Relaxed structures from a DFT study of P on N's site at the I1 stacking fault on (0001) in InN (P63mc)

They can include metastable forms and reference structures, such as a clean host or a free molecule. Learned potentials proposed many of the starting structures, and made any amorphous part.

A guest at one site (In108N107P), relaxed in r2SCAN:
216
Lattice="10.6427 -6.1446 0 0 12.2892 0 -1.7738 1.0241 25.7689" pbc="T T T"
N 5.321 -3.072 2.141
P 1.773 3.072 2.139
N 8.869 3.072 2.141
N 8.787 -3.083 2.158
N 3.597 -0.065 2.158
N 7.118 -0.013 2.161
N 5.402 3.062 2.158
N 7.072 6.131 2.161
N -0.032 6.22 2.158
N 3.579 6.22 2.158
N 1.773 9.243 2.161
N -0.05 12.224 2.158
In 10.428 -4.22 2.949
In 5.367 -1.059 2.86
In 1.773 -0.998 2.856
In 8.892 -1.038 2.856
In 3.762 1.924 2.949
In 7.148 2.026 2.861
In 5.298 5.107 2.856
In 8.822 5.085 2.86
In 1.774 5.368 2.949
In -0.008 8.25 2.86
In 7.041 8.17 2.86
In 3.555 8.25 2.86
N 1.773 -1.019 5.03
N 5.329 -1.03 5.033
N 8.873 -1.027 5.03
N 7.104 2.044 5.033
N 5.316 5.118 5.03
N 8.86 5.114 5.033
N -0.002 8.203 5.033
N 3.548 8.203 5.033
N 7.085 8.189 5.033
N -0.042 2.025 5.099
N 3.588 2.025 5.099
N 1.773 5.168 5.099
In 5.321 -3.072 5.738
In 7.098 -0.002 5.726
In 1.773 3.072 5.671
In 8.868 3.072 5.738
In 7.092 6.143 5.726
In 1.773 9.22 5.726
In 8.842 -3.064 5.755
In 3.553 -0.027 5.755
In 5.347 3.081 5.755
In -0.021 6.163 5.755
In 3.568 6.163 5.755
In -0.006 12.262 5.755
N 5.321 -3.072 7.903
N 8.859 -3.067 7.916
N 3.548 -0.01 7.916
N 7.094 0 7.895
N 1.773 3.073 7.858
N 5.33 3.077 7.916
N 8.868 3.072 7.903
N 7.095 6.145 7.895
N -0.009 6.15 7.916
N 3.555 6.15 7.916
N 1.773 9.217 7.895
N -0.001 12.28 7.916
In 5.327 -1.025 8.597
In 8.863 -1.021 8.602
In 7.099 2.044 8.597
In 0.005 2.052 8.571
In 3.541 2.052 8.57
In 1.773 5.115 8.571
In 5.326 5.124 8.601
In 8.863 5.119 8.597
In 0.001 8.198 8.597
In 3.546 8.199 8.597
In 7.091 8.189 8.597
In 1.773 11.259 8.601
N 0.001 2.05 10.742
N 3.545 2.05 10.742
N 1.773 5.119 10.742
N 5.324 -1.023 10.761
N 8.868 -1.023 10.765
N 7.096 2.046 10.761
N 5.322 5.122 10.764
N 8.866 5.12 10.761
N 0.001 8.195 10.761
N 3.547 8.196 10.761
N 7.094 8.191 10.761
N 1.773 11.264 10.764
In 8.872 -3.074 11.445
In -0.001 0.004 11.444
In 3.548 0.004 11.442
In 1.773 3.073 11.441
In 5.318 3.07 11.442
In 0.003 6.144 11.445
In 3.543 6.144 11.444
In 5.321 -3.071 11.452
In 7.096 0 11.457
In 8.868 3.072 11.451
In 7.094 6.145 11.455
In 1.774 9.218 11.455
N 5.322 -3.071 13.622
N 8.87 -3.073 13.619
N -0.001 0.003 13.618
N 3.547 0.002 13.615
N 7.096 -0.001 13.627
N 1.773 3.073 13.615
N 5.319 3.072 13.615
N 8.868 3.072 13.622
N 0.001 6.144 13.619
N 3.545 6.144 13.618
N 7.095 6.145 13.625
N 1.774 9.217 13.625
In 8.869 -5.12 14.316
In 7.097 -2.05 14.316
In 3.548 -2.045 14.313
In 1.774 1.025 14.312
In 5.32 1.025 14.312
In 8.872 1.024 14.316
In 0 4.096 14.314
In 3.546 4.096 14.312
In 7.093 4.095 14.313
In 1.773 7.169 14.316
In 5.319 7.168 14.312
In -0.001 10.243 14.312
N 8.867 -5.12 16.482
N 7.095 -2.05 16.482
N 3.548 -2.047 16.477
N 1.775 1.024 16.479
N 5.32 1.025 16.476
N 8.87 1.025 16.482
N 0 4.096 16.482
N 3.548 4.095 16.479
N 7.094 4.096 16.477
N 1.773 7.17 16.482
N 5.321 7.169 16.476
N 0 10.241 16.476
In 8.869 -3.073 17.172
In 3.55 -0.001 17.167
In 7.093 0.001 17.162
In 1.774 3.072 17.17
In 5.323 3.07 17.167
In 8.869 3.076 17.167
In 0 6.145 17.172
In 3.549 6.145 17.162
In 7.092 6.143 17.166
In 1.773 9.22 17.166
In 5.318 9.215 17.167
In 0 12.287 17.162
N 8.867 -3.074 19.341
N 3.554 -0.003 19.333
N 7.09 0.003 19.325
N 1.777 3.07 19.34
N 5.327 3.068 19.333
N 8.869 3.079 19.333
N 0 6.147 19.341
N 3.553 6.147 19.326
N 7.089 6.141 19.332
N 1.774 9.224 19.332
N 5.315 9.213 19.333
N 0 12.283 19.326
In 3.547 -2.049 20.031
In 7.085 -2.043 20.011
In 1.775 1.013 20.012
In 5.321 1.024 20.031
In 8.859 1.03 20.011
In 0 4.096 20.023
In 3.558 4.101 20.011
In 7.095 4.096 20.031
In 1.783 7.175 20.011
In 5.321 7.168 20.031
In 8.868 7.157 20.011
In 0 10.241 20.031
N 3.548 -2.049 22.198
N 7.074 -2.039 22.174
N 1.776 1.001 22.174
N 5.323 1.023 22.199
N 8.85 1.036 22.174
N 0 4.096 22.2
N 3.568 4.106 22.174
N 7.095 4.096 22.198
N 8.867 7.145 22.174
N 1.793 7.181 22.174
N 5.32 7.167 22.199
N 0 10.242 22.199
In 8.838 -3.091 22.819
In 1.805 3.054 22.819
In 0 6.18 22.819
In 0 0.001 22.893
In 3.551 -0.003 22.891
In 7.097 -0.002 22.893
In 5.325 3.07 22.891
In 8.869 3.076 22.891
In 3.546 6.143 22.893
In 7.092 6.142 22.891
In 1.774 9.22 22.891
In 5.318 9.214 22.891
N 8.825 -3.098 24.973
N 1.817 3.047 24.974
N 0 6.194 24.973
N 0 0.013 25.067
N 3.555 0 25.059
N 7.107 -0.007 25.067
N 5.325 3.066 25.059
N 8.873 3.078 25.059
N 3.535 6.137 25.067
N 7.088 6.145 25.059
N 1.77 9.222 25.059
N 5.318 9.21 25.059
In 0 4.096 25.457
In 3.547 -2.049 25.745
In 7.095 4.096 25.745
In 8.86 -5.113 25.754
In 7.098 -2.06 25.754
In 1.782 1.032 25.754
In 5.33 1.018 25.757
In 3.545 4.085 25.754
In -1.763 7.171 25.754
In 1.762 7.171 25.754
In 5.312 7.163 25.757
In 0 10.251 25.757

A guest at one site (In108N107P), relaxed in r2SCAN:
216
Lattice="10.6427 -6.1446 0 0 12.2892 0 -1.7738 1.0241 25.7689" pbc="T T T"
In 8.815 -3.05 -0.001
In 10.597 0.035 -0.001
In 8.922 3.094 -0.001
In 7.141 6.179 -0.001
In 1.767 9.159 -0.001
In 5.329 9.159 -0.001
In 3.547 -0.248 0.088
In 1.559 3.196 0.087
In 5.536 3.196 0.088
N 8.86 -3.068 2.171
N 0.005 0.003 2.169
N 3.548 -0.048 2.237
N 7.091 0.003 2.169
N 1.733 3.096 2.237
N 5.363 3.096 2.238
N 8.879 3.076 2.172
N 3.548 6.139 2.169
N -0.008 6.151 2.171
N 7.103 6.151 2.171
N 1.773 9.207 2.171
N 5.323 9.207 2.172
In 3.548 2.048 2.809
In 7.095 -4.096 2.876
In 5.342 -1.042 2.893
In 8.866 -1.022 2.864
In -0.026 2.04 2.893
In 7.122 2.04 2.893
In 1.768 5.147 2.893
In 5.327 5.148 2.893
In 8.872 5.122 2.864
In 0 8.193 2.876
In 3.548 8.189 2.864
In 1.753 11.247 2.893
N 7.095 -4.096 5.042
N 8.87 -1.024 5.034
N 3.547 2.049 4.996
N 8.869 5.121 5.034
N 0 8.193 5.042
N 3.548 8.194 5.034
N 5.33 -1.029 5.054
N -0.009 2.044 5.054
N 7.104 2.044 5.054
N 1.773 5.131 5.054
N 5.322 5.131 5.054
N 1.765 11.26 5.054
In 8.865 -3.068 5.735
In 3.548 0.007 5.708
In 7.101 -0.003 5.739
In 1.779 3.07 5.709
In 5.316 3.069 5.708
In 8.873 3.077 5.735
In -0.005 6.146 5.735
In 7.101 6.146 5.735
In 3.547 6.151 5.739
In 1.775 9.212 5.735
In 5.32 9.212 5.735
In -0.005 12.287 5.739
N 8.868 -3.07 7.899
N -0.001 0.001 7.902
N 3.547 0.003 7.88
N 7.096 0 7.903
N 1.775 3.072 7.881
N 5.319 3.072 7.88
N 8.87 3.075 7.899
N -0.002 6.145 7.899
N 3.547 6.146 7.902
N 7.097 6.146 7.9
N 1.774 9.215 7.9
N 5.32 9.215 7.899
In 7.095 -4.095 8.588
In 1.777 -1.022 8.578
In 5.317 -1.022 8.578
In 8.869 -1.024 8.59
In 3.547 2.049 8.577
In 0.003 2.051 8.581
In 7.092 2.052 8.578
In 1.773 5.117 8.581
In 5.322 5.117 8.578
In 8.87 5.121 8.59
In 0 8.193 8.588
In 3.548 8.192 8.59
N 1.775 -1.022 10.745
N 5.319 -1.023 10.745
N 0.001 2.05 10.748
N 3.547 2.049 10.745
N 7.093 2.05 10.745
N 1.773 5.119 10.748
N 5.321 5.119 10.745
N 7.095 -4.095 10.752
N 8.869 -1.024 10.754
N 8.869 5.121 10.754
N -0.001 8.192 10.752
N 3.547 8.193 10.754
In 5.321 -3.07 11.439
In 8.87 -3.072 11.442
In 0.002 0.001 11.439
In 3.546 0.001 11.439
In 7.093 0.001 11.435
In 1.774 3.072 11.442
In 5.32 3.073 11.439
In 8.867 3.072 11.439
In 0 6.144 11.442
In 3.548 6.143 11.439
In 7.093 6.144 11.438
In 1.773 9.219 11.438
N 5.321 -3.071 13.61
N 8.868 -3.071 13.615
N 0 -0.001 13.613
N 3.546 0 13.613
N 7.095 0 13.606
N 1.773 3.072 13.616
N 5.321 3.074 13.613
N 8.867 3.072 13.61
N -0.002 6.144 13.615
N 3.548 6.144 13.613
N 7.093 6.144 13.608
N 1.773 9.219 13.608
In 7.092 -2.046 14.305
In 1.773 1.023 14.31
In 5.322 1.023 14.3
In 8.865 1.025 14.305
In -0.001 4.097 14.31
In 3.547 4.097 14.31
In 7.096 4.098 14.306
In 1.774 7.172 14.301
In 5.323 7.171 14.305
In 8.866 7.167 14.301
In -0.001 10.238 14.305
In 3.546 10.239 14.306
N 7.088 -2.044 16.471
N 1.773 1.021 16.479
N 5.325 1.021 16.464
N 8.862 1.027 16.471
N -0.004 4.098 16.479
N 3.549 4.098 16.479
N 7.1 4.1 16.471
N 1.773 7.174 16.464
N 5.326 7.172 16.471
N 8.863 7.165 16.464
N -0.001 10.234 16.471
N 3.546 10.234 16.471
In 8.858 -3.078 17.149
In 3.556 -0.006 17.15
In 5.331 3.067 17.149
In -0.002 6.156 17.149
In 3.547 6.156 17.149
In -0.011 12.283 17.149
In 5.32 -3.072 17.169
In 7.094 0 17.169
In 1.773 3.072 17.161
In 8.868 3.072 17.169
In 7.094 6.144 17.169
In 1.773 9.217 17.169
N 5.321 -3.073 19.336
N 8.848 -3.083 19.312
N 3.566 -0.013 19.312
N 7.093 0 19.337
N 1.773 3.072 19.338
N 5.341 3.062 19.312
N 8.868 3.072 19.336
N 7.096 6.145 19.337
N -0.002 6.167 19.312
N 3.549 6.167 19.312
N 1.773 9.215 19.337
N -0.02 12.276 19.312
In 8.87 -5.12 20.031
In 7.091 -2.047 20.029
In 1.773 0.988 19.957
In 5.319 1.025 20.031
In 8.865 1.026 20.029
In -0.032 4.114 19.957
In 3.578 4.114 19.957
In 7.098 4.098 20.029
In 1.773 7.166 20.031
In 5.324 7.17 20.029
In -0.001 10.236 20.029
In 3.547 10.236 20.029
N 1.773 0.973 22.111
N -0.044 4.121 22.111
N 3.591 4.121 22.111
N 8.881 -5.114 22.205
N 7.091 -2.042 22.197
N 5.309 1.031 22.205
N 8.861 1.023 22.197
N 7.098 4.102 22.197
N 1.773 7.154 22.205
N 5.328 7.168 22.198
N 0.003 10.234 22.198
N 3.543 10.235 22.198
In 1.773 3.072 22.595
In 5.321 -3.073 22.883
In 8.871 -3.061 22.892
In 0.011 -0.004 22.892
In 3.536 -0.004 22.892
In 7.086 0.005 22.895
In 5.318 3.083 22.892
In 8.869 3.072 22.883
In -0.009 6.136 22.892
In 3.556 6.136 22.892
In 7.104 6.149 22.895
In 1.773 9.206 22.895
N 5.321 -3.072 25.049
P 1.774 3.072 25.046
N 8.869 3.072 25.048
N 8.788 -3.062 25.065
N 3.579 -0.076 25.065
N 7.072 0.013 25.068
N 5.403 3.082 25.065
N -0.049 6.209 25.065
N 3.597 6.21 25.065
N 7.118 6.157 25.068
N 1.774 9.19 25.068
N -0.032 12.213 25.065
In -1.751 1.037 25.763
In 5.298 1.037 25.763
In 1.774 7.142 25.763
